Relaxed structures: Fm-3m Mg2Si(111) on Fm-3m Xe(111)

1 cell of Mg2Si(111) on 1 of Xe(111), with [01-1] along [10-1]; the film is strained by −3.2% and −3.2% in the plane and +1.7% along its normal. The learned potential PET-MAD placed the film on the substrate, for up to three pairs of terminations. DFT then relaxed up to 6 Å on each side of the interface, with the rest of the substrate held and the rest of the film rigid, and the same atoms of each slab alone.

The interface (14 Mg, 7 Si and 6 Xe atoms), relaxed in r2SCAN+rVV10:
27
Lattice="4.3282 0 0 -2.1641 3.7483 0 0 0 60.48" pbc="T T F"
Xe 2.156 1.24 7.745
Xe -0.012 2.498 11.358
Xe 0 0 14.968
Xe 2.164 1.249 18.502
Xe 0.042 2.419 22.025
Xe -2.091 3.625 25.503
Mg -2.067 3.583 28.93
Si 2.262 1.083 29.665
Mg 0.098 2.333 30.671
Mg 2.259 1.084 32.467
Si 0.094 2.334 33.417
Mg 2.257 3.584 34.358
Mg 0.093 2.335 36.184
Si 2.256 3.585 37.127
Mg 2.256 1.086 38.069
Mg 2.257 3.585 39.896
Si 2.256 1.086 40.839
Mg 0.092 2.335 41.781
Mg 2.257 1.086 43.608
Si 0.092 2.335 44.551
Mg 2.257 3.584 45.493
Mg 0.093 2.335 47.319
Si 2.256 3.585 48.241
Mg 2.257 1.087 49.201
Mg 2.257 3.586 50.983
Si 2.257 1.087 51.989
Mg 0.092 2.337 52.774

The strained slab of Fm-3m Mg2Si(111) alone (14 Mg and 7 Si atoms), relaxed in r2SCAN+rVV10:
21
Lattice="4.3282 0 0 -2.1641 3.7483 0 0 0 38.4" pbc="T T F"
Mg -2.068 3.581 7.277
Si 2.26 1.082 8.033
Mg 0.096 2.332 9.027
Mg 2.258 1.083 10.833
Si 0.094 2.332 11.782
Mg 2.257 3.581 12.718
Mg 0.093 2.332 14.544
Si 2.257 3.582 15.488
Mg 2.257 1.083 16.43
Mg 2.257 3.582 18.256
Si 2.257 1.083 19.199
Mg 0.093 2.332 20.142
Mg 2.257 1.083 21.968
Si 0.093 2.332 22.911
Mg 2.257 3.581 23.854
Mg 0.093 2.332 25.68
Si 2.257 3.582 26.602
Mg 2.258 1.084 27.562
Mg 2.258 3.583 29.344
Si 2.257 1.084 30.35
Mg 0.093 2.334 31.135
